Relaxed crystal structures

Ti6PtSb (Pm-3), relaxed in r2SCAN:
{"group": "Pm-3", "cell": {"a": 5.11}, "sites": [["Ti", "6f", 0.2397, 0, 0.5], ["Pt", "1a", 0, 0, 0], ["Sb", "1b", 0.5, 0.5, 0.5]]}

Ti6PdHg (Pm-3), relaxed in r2SCAN:
{"group": "Pm-3", "cell": {"a": 5.111}, "sites": [["Ti", "6f", 0.2422, 0, 0.5], ["Pd", "1a", 0, 0, 0], ["Hg", "1b", 0.5, 0.5, 0.5]]}

Ti6PtGa (Pm-3), relaxed in r2SCAN:
{"group": "Pm-3", "cell": {"a": 5.041}, "sites": [["Ti", "6f", 0.2454, 0, 0.5], ["Pt", "1a", 0, 0, 0], ["Ga", "1b", 0.5, 0.5, 0.5]]}

Ti6IrGa (Pm-3), relaxed in r2SCAN:
{"group": "Pm-3", "cell": {"a": 5.036}, "sites": [["Ti", "6f", 0.2494, 0, 0.5], ["Ir", "1a", 0, 0, 0], ["Ga", "1b", 0.5, 0.5, 0.5]]}

Ti6PdIn (Pm-3), relaxed in r2SCAN:
{"group": "Pm-3", "cell": {"a": 5.144}, "sites": [["Ti", "6f", 0.2401, 0, 0.5], ["Pd", "1a", 0, 0, 0], ["In", "1b", 0.5, 0.5, 0.5]]}
